Relaxed structures: R-3 La4Ti3O12(10-14) on I4/mmm BaO2(001)

1 cell of La4Ti3O12(10-14) on 4 of BaO2(001), with [1-210] along [110]; the film is strained by −0.7% and −3.4% in the plane and +1.6% along its normal. The learned potential PET-MAD placed the film on the substrate, for up to three pairs of terminations. DFT then relaxed up to 6 Å on each side of the interface, with the rest of the substrate held and the rest of the film rigid, and the same atoms of each slab alone.

The interface (24 Ba, 20 La, 108 O and 15 Ti atoms), relaxed in r2SCAN+rVV10:
167
Lattice="3.7904 3.7904 0 -7.5807 7.5807 0 0 0 53.76" pbc="T T F"
O -0.004 3.781 6.721
O -3.794 7.572 6.721
O -0.004 7.572 6.721
O -3.794 11.362 6.721
Ba -1.901 5.672 7.48
Ba 1.89 5.672 7.48
Ba -5.691 9.462 7.48
Ba -1.901 9.462 7.48
O -0.006 3.783 8.215
O 3.784 3.783 8.215
O -3.797 7.573 8.215
O -0.006 7.573 8.215
O 1.892 1.896 10.118
O -1.898 5.687 10.118
O 1.892 5.687 10.118
O -1.898 9.477 10.118
Ba -0.003 3.784 10.86
Ba -3.794 7.574 10.86
Ba -0.003 7.574 10.86
Ba -3.794 11.365 10.86
O -1.895 1.895 11.597
O 1.895 1.895 11.597
O -5.685 5.686 11.597
O -1.895 5.686 11.597
O 0 0 13.514
O -3.79 3.79 13.514
O 0 3.79 13.514
O -3.79 7.581 13.514
Ba -1.895 1.895 14.259
Ba 1.895 1.895 14.259
Ba -5.685 5.686 14.259
Ba -1.895 5.686 14.259
O 0 0 15.004
O -3.79 3.79 15.004
O 0 3.79 15.004
O -3.79 7.581 15.004
O -1.895 1.895 16.92
O 1.895 1.895 16.92
O -5.686 5.686 16.92
O -1.895 5.686 16.92
Ba 0 0 17.665
Ba -3.79 3.79 17.665
Ba 0 3.79 17.665
Ba -3.79 7.581 17.665
O -1.895 1.895 18.41
O 1.895 1.895 18.41
O -5.685 5.686 18.41
O -1.895 5.686 18.41
O 0 0 20.326
O -3.79 3.79 20.326
O 0 3.79 20.326
O -3.79 7.581 20.326
Ba -1.93 5.696 21.005
Ba -1.878 1.89 21.056
Ba -5.658 9.459 21.123
Ba -1.917 9.491 21.143
O -0.007 0.025 21.807
O -0.033 3.85 21.805
O -3.754 7.535 21.819
O -0.017 7.558 21.79
O -1.814 1.911 23.722
O -5.593 9.46 23.783
O -1.943 9.488 23.873
Ba -0.101 7.621 24.318
O -1.95 5.687 24.398
Ba 0.095 3.784 24.469
Ba -7.495 7.568 24.463
Ba -3.823 7.611 25.072
O -1.793 1.91 25.181
O 1.886 1.982 25.269
O -1.99 9.558 25.366
O -2.541 5.414 25.738
O -0.522 7.104 26.709
O -0.286 4.405 26.958
La -2.171 2.385 27.467
Ti -1.434 5.63 27.544
O -3.063 7.172 27.962
O -5.761 7.314 28.092
La -4.807 4.914 28.327
O -2.511 4.462 28.591
O -0.261 2.247 28.862
O -0.588 6.286 29.14
Ti -4.344 8.011 29.053
O 1.581 4.484 29.262
La -7.471 7.521 29.732
O -5.316 9.495 29.792
O -2.768 8.918 29.993
Ti 0.661 3.132 30.096
O -4.617 6.976 30.519
O -4.063 4.469 30.92
La 1.28 6.292 30.902
O -0.719 4.09 30.985
La -2.175 6.041 30.986
O 0.127 1.647 31.462
Ti -5.417 5.427 31.716
O 1.803 3.756 31.833
O -3.219 10.509 32.207
La -4.886 8.688 32.353
O -2.522 7.896 32.581
O -0.29 6.181 32.717
Ti -0.546 0.572 32.919
O -4.592 6.317 33.138
O -2.354 4.597 33.207
La 0.014 3.829 33.506
O -1.633 2.041 33.594
O 0.903 1.256 33.997
Ti -3.23 3.246 34.109
O 2.595 3.348 34.446
La -2.637 6.428 34.737
O -4.168 8.436 34.82
La -6.142 6.194 35.031
O -0.823 7.973 34.95
O 0.003 5.483 35.324
Ti -5.55 9.374 35.657
O -2.103 3.789 35.773
O 0.433 3 36.179
La 2.578 4.997 36.259
O -4.189 6.305 36.633
O -6.425 8.023 36.562
Ti -0.652 4.468 36.848
O -2.46 8.493 37.136
O -4.698 10.213 37.067
La -3.882 3.935 37.435
O -1.739 5.937 37.523
O 0.797 5.153 37.926
Ti -3.336 7.143 38.038
O -1.301 3.454 38.375
O -0.484 0.962 38.749
La -6.534 6.535 38.666
O -4.719 8.079 38.879
La 1.333 2.51 38.96
O -3.894 5.589 39.253
Ti -1.866 1.9 39.586
O -2.209 7.686 39.701
O 0.326 6.896 40.108
La -1.319 5.103 40.188
O 1.049 4.339 40.491
O -4.295 10.201 40.561
Ti -4.549 4.575 40.777
O -1.014 2.739 40.996
O -6.357 8.6 41.065
La -3.991 7.814 41.333
O -5.66 6.016 41.483
O -3.117 5.198 41.868
Ti -7.234 7.287 41.961
O -1.427 7.317 42.256
La 0.876 2.926 42.619
O -0.617 4.86 42.663
La -2.612 2.659 42.849
O 2.797 4.476 42.763
O -4.294 9.521 43.108
Ti -1.972 5.797 43.618
O -6.117 7.561 43.71
O -3.562 7.043 43.916
La -5.181 5.197 44.006
O -0.772 2.748 44.474
O -2.882 4.476 44.497
Ti -4.563 8.531 44.591
O 1.17 4.572 44.943
O -1.007 6.633 44.864
La 3.441 4.022 45.258
O 1.705 1.993 45.549
O -3.18 9.263 45.541
Ti 0.168 3.205 45.978
La 0.806 6.334 46.379
O -0.773 1.817 46.892
O -0.397 4.549 47.054

The strained slab of R-3 La4Ti3O12(10-14) alone (20 La, 60 O and 15 Ti atoms), relaxed in r2SCAN+rVV10:
95
Lattice="3.7904 3.7904 0 -7.5807 7.5807 0 0 0 33.6" pbc="T T F"
O -0.902 4.396 6.596
O -0.522 7.12 6.755
La -2.107 2.589 7.233
Ti -1.475 5.732 7.671
O -3.017 6.951 8.092
O -5.717 7.275 8.088
La -4.746 4.927 8.385
O -2.468 4.374 8.693
O -0.319 2.311 8.796
Ti -4.335 8.003 9.037
O 1.565 4.476 9.121
O -0.543 6.214 9.176
La -7.486 7.548 9.653
O -5.331 9.491 9.709
O -2.782 8.947 9.936
Ti 0.668 3.163 10.018
O -4.631 7.012 10.52
La -2.475 2.515 10.784
O -4.099 4.484 10.878
O -0.685 4.094 10.97
La -2.179 6.037 11.012
O 0.141 1.642 11.395
Ti -5.437 5.457 11.691
O 1.826 3.766 11.757
O -3.222 10.517 12.169
La -4.902 8.727 12.303
O -2.531 7.918 12.553
O -0.28 6.205 12.665
Ti -0.544 0.593 12.867
O -4.59 6.338 13.087
O -2.352 4.618 13.155
O -1.631 2.062 13.543
La 0.016 3.85 13.455
O 0.905 1.278 13.946
Ti -3.228 3.267 14.058
O 2.597 3.369 14.395
La -2.635 6.45 14.686
O -4.166 8.457 14.768
O -0.821 7.994 14.899
La -6.14 6.215 14.979
O 0.004 5.504 15.272
Ti -5.548 9.395 15.605
O -2.101 3.811 15.721
O 0.435 3.021 16.128
La -1.21 1.228 16.208
O -6.423 8.044 16.511
O -4.187 6.326 16.581
Ti -0.651 4.49 16.796
O -4.697 10.235 17.015
O -2.458 8.515 17.084
La -3.88 3.956 17.384
O -1.737 5.958 17.471
O 0.799 5.174 17.875
Ti -3.334 7.164 17.987
O -1.299 3.475 18.323
La -6.532 6.556 18.615
O -0.482 0.983 18.697
O -4.718 8.1 18.828
La 1.334 2.531 18.908
O -3.892 5.61 19.201
Ti -1.864 1.921 19.534
O -2.207 7.707 19.65
La -1.317 5.125 20.136
O 0.328 6.918 20.057
O 1.051 4.36 20.44
O -4.294 10.223 20.51
Ti -4.547 4.596 20.725
O -1.012 2.76 20.944
O -6.355 8.621 21.013
La -3.989 7.835 21.282
O -5.659 6.037 21.431
O -3.115 5.219 21.817
Ti -7.232 7.308 21.909
O -1.425 7.338 22.205
La 0.878 2.947 22.567
O -0.615 4.881 22.611
O 2.799 4.497 22.712
La -2.61 2.68 22.797
O -4.293 9.542 23.057
Ti -1.97 5.818 23.567
O -6.115 7.583 23.658
O -3.56 7.064 23.864
La -5.179 5.218 23.955
O -0.771 2.769 24.423
O -2.881 4.497 24.445
Ti -4.561 8.552 24.54
O -1.005 6.654 24.812
O 1.172 4.593 24.891
La 3.442 4.043 25.206
O 1.706 2.014 25.498
O -3.178 9.284 25.49
Ti 0.17 3.227 25.926
La 0.808 6.355 26.327
O -0.771 1.839 26.841
O -0.395 4.57 27.003

The interface (24 Ba, 20 La, 108 O and 15 Ti atoms), relaxed in r2SCAN+rVV10:
167
Lattice="3.7904 3.7904 0 -7.5807 7.5807 0 0 0 53.76" pbc="T T F"
O -0.004 3.781 6.799
O -3.794 7.572 6.799
O -0.004 7.572 6.799
O -3.794 11.362 6.799
Ba -1.901 5.672 7.558
Ba 1.89 5.672 7.558
Ba -5.691 9.462 7.558
Ba -1.901 9.462 7.558
O -0.006 3.783 8.293
O 3.784 3.783 8.293
O -3.797 7.573 8.293
O -0.006 7.573 8.293
O 1.892 1.896 10.196
O -1.898 5.687 10.196
O 1.892 5.687 10.196
O -1.898 9.477 10.196
Ba -0.003 3.784 10.938
Ba -3.794 7.574 10.938
Ba -0.003 7.574 10.938
Ba -3.794 11.365 10.938
O -1.895 1.895 11.675
O 1.895 1.895 11.675
O -5.685 5.686 11.675
O -1.895 5.686 11.675
O 0 0 13.592
O -3.79 3.79 13.592
O 0 3.79 13.592
O -3.79 7.581 13.592
Ba -1.895 1.895 14.337
Ba 1.895 1.895 14.337
Ba -5.685 5.686 14.337
Ba -1.895 5.686 14.337
O 0 0 15.081
O -3.79 3.79 15.081
O 0 3.79 15.081
O -3.79 7.581 15.081
O -1.895 1.895 16.998
O 1.895 1.895 16.998
O -5.686 5.686 16.998
O -1.895 5.686 16.998
Ba 0 0 17.743
Ba -3.79 3.79 17.743
Ba 0 3.79 17.743
Ba -3.79 7.581 17.743
O -1.895 1.895 18.488
O 1.895 1.895 18.488
O -5.685 5.686 18.488
O -1.895 5.686 18.488
O 0 0 20.404
O -3.79 3.79 20.404
O 0 3.79 20.404
O -3.79 7.581 20.404
Ba -1.886 1.9 21.13
Ba -1.948 5.736 21.145
Ba -5.663 9.449 21.116
Ba -1.878 9.449 21.256
O -3.771 3.772 21.903
O -0.04 3.859 21.85
O -3.796 7.579 21.898
O -3.773 11.346 21.888
O -5.698 9.457 23.749
O -1.769 1.847 23.787
O -1.837 9.332 24.228
Ba -0.024 3.867 24.267
O -1.889 5.692 24.275
Ba -3.763 11.309 24.557
Ba 0.074 7.494 24.913
O 1.666 2.11 25.173
O -1.678 1.831 25.275
Ba -4.069 7.781 25.292
O -2.308 6.089 25.621
O -1.798 9.3 25.717
O -0.489 4.593 26.73
La 0.953 2.739 27.37
Ti -1.874 5.435 27.481
O -4.228 9.701 27.664
O -3.552 6.929 27.823
O -6.195 7.889 27.776
O -3.067 4.166 27.925
La -1.498 8.919 28.309
Ti -4.63 8.246 28.766
O -0.649 2.33 28.895
O -1.236 6.39 28.908
O 1.243 4.317 29.101
La 3.638 3.751 29.643
O 1.86 1.942 29.87
La 0.926 6.477 30.005
O -3.137 8.748 30.004
Ti 0.322 3.198 30.314
O -5.231 6.996 30.259
O -4.362 4.608 30.705
O -1.114 4.255 30.79
La -2.514 6.212 31.101
O -0.324 1.73 31.404
Ti -1.943 9.357 31.623
O 1.42 3.755 31.81
O -3.569 10.607 32.096
La -5.222 8.777 32.253
O -0.646 6.31 32.643
O -2.851 8.06 32.565
Ti 2.884 4.483 32.855
O -2.714 4.717 33.143
O -4.952 6.437 33.074
La -0.346 3.949 33.442
O -1.993 2.161 33.53
O 0.543 1.377 33.933
Ti 0.201 7.157 34.045
O 2.235 3.468 34.382
La -2.997 6.549 34.673
O -4.528 8.557 34.756
O -1.183 8.093 34.886
La -2.711 10.105 34.967
O -0.357 5.603 35.26
Ti 1.671 1.914 35.593
O -2.463 3.91 35.708
O 0.073 3.12 36.115
La 2.218 5.118 36.195
O -6.785 8.143 36.498
O -4.549 6.425 36.568
Ti -1.012 4.589 36.784
O 2.522 2.753 37.003
O -2.82 8.614 37.072
La -0.452 7.846 37.371
O -2.099 6.058 37.459
O 0.437 5.274 37.862
Ti -3.696 7.263 37.974
O -1.661 3.575 38.311
La -3.103 10.446 38.602
O -0.844 1.083 38.684
O -5.079 8.2 38.815
La 0.973 2.63 38.896
O -4.254 5.71 39.188
Ti 1.564 5.811 39.522
O -2.569 7.807 39.637
O -0.034 7.017 40.044
La -1.678 5.224 40.124
O 0.689 4.459 40.427
O -4.655 10.322 40.497
Ti -1.119 8.486 40.712
O -1.374 2.859 40.932
O 0.864 1.14 41
La -4.429 8.01 41.326
O -6.058 6.08 41.493
O -3.432 5.496 41.75
Ti -3.854 11.159 41.94
O -1.476 7.439 42.259
La 0.551 2.981 42.464
O 2.429 4.656 42.688
O -0.978 4.93 42.683
La 0.85 6.527 43.097
O -4.66 9.803 43.197
Ti -2.349 6.028 43.302
O -3.783 7.404 43.588
O -6.441 7.79 43.643
La -1.854 9.197 43.983
O -0.974 2.714 44.45
O -3.251 4.806 44.465
O 0.867 4.724 44.928
O -1.511 6.77 44.865
Ti -4.903 8.387 44.892
La 3.134 4.031 45.085
O -3.564 9.374 45.601
O 1.248 2.071 45.797
Ti -0.066 3.48 45.777
O -4.862 6.878 45.908
La -2.703 5.81 46.424
O -1.238 4.2 46.964

The strained slab of R-3 La4Ti3O12(10-14) alone (20 La, 60 O and 15 Ti atoms), relaxed in r2SCAN+rVV10:
95
Lattice="3.7904 3.7904 0 -7.5807 7.5807 0 0 0 33.6" pbc="T T F"
O -0.803 4.999 6.582
La 0.675 3.366 7.148
O -3.228 7.154 7.735
O -4.75 9.895 7.656
Ti -1.95 5.732 7.79
O -6.02 7.379 7.965
La -1.371 8.942 8.506
O -0.538 2.411 8.718
O -2.889 4.504 8.658
Ti -4.695 8.385 8.67
O 1.227 4.391 9.113
O -1.03 6.478 9.12
La 3.618 3.785 9.592
O -3.168 8.959 9.937
O 1.761 1.797 9.963
Ti 0.319 3.169 10.256
O -4.949 6.968 10.371
La 0.922 6.451 10.516
O -1.05 4.258 10.882
O -4.457 4.53 10.903
La -2.579 6.212 11.107
O -0.519 1.756 11.338
Ti -1.964 9.401 11.65
O 1.412 3.708 11.815
O -3.547 10.69 12.085
La -5.202 8.768 12.246
O -2.894 8.074 12.572
O -0.619 6.293 12.655
Ti 2.882 4.482 12.87
O -4.955 6.436 13.089
O -2.717 4.716 13.158
O -1.996 2.16 13.545
La -0.348 3.948 13.457
O 0.541 1.376 13.948
Ti 0.198 7.156 14.06
O 2.233 3.467 14.397
La -3 6.548 14.688
O -4.531 8.556 14.771
O -1.186 8.092 14.901
La -2.714 10.104 14.982
O -0.36 5.603 15.275
Ti 1.668 1.913 15.608
O -2.465 3.909 15.723
O 0.07 3.12 16.13
La 2.215 5.117 16.21
O -6.788 8.143 16.513
O -4.552 6.424 16.584
Ti -1.015 4.588 16.799
O 2.52 2.752 17.018
O -2.823 8.613 17.087
La -0.455 7.845 17.386
O -2.102 6.057 17.474
O 0.434 5.273 17.877
Ti -3.699 7.263 17.989
O -1.664 3.574 18.326
La -3.106 10.445 18.617
O -0.847 1.082 18.7
O -5.082 8.199 18.83
La 0.97 2.629 18.911
O -4.257 5.709 19.204
Ti 1.562 5.81 19.537
O -2.572 7.806 19.652
La -1.681 5.223 20.139
O -0.036 7.016 20.059
O 0.686 4.458 20.442
O -4.658 10.321 20.512
Ti -1.121 8.485 20.728
O -1.377 2.858 20.947
O 0.861 1.139 21.016
La -4.432 8.009 21.341
O -6.061 6.079 21.508
O -3.435 5.495 21.765
Ti -3.857 11.158 21.955
O -1.478 7.438 22.274
La 0.548 2.98 22.479
O 2.426 4.655 22.703
O -0.98 4.929 22.698
La 0.847 6.526 23.112
O -4.663 9.803 23.213
Ti -2.352 6.027 23.317
O -3.786 7.403 23.603
O -6.444 7.79 23.658
La -1.857 9.196 23.998
O -0.977 2.713 24.465
O -3.253 4.805 24.48
O 0.864 4.723 24.944
O -1.514 6.769 24.88
Ti -4.906 8.386 24.908
La 3.131 4.03 25.1
O -3.567 9.373 25.616
O 1.245 2.07 25.812
Ti -0.069 3.479 25.792
O -4.864 6.877 25.923
La -2.705 5.809 26.439
O -1.24 4.199 26.979
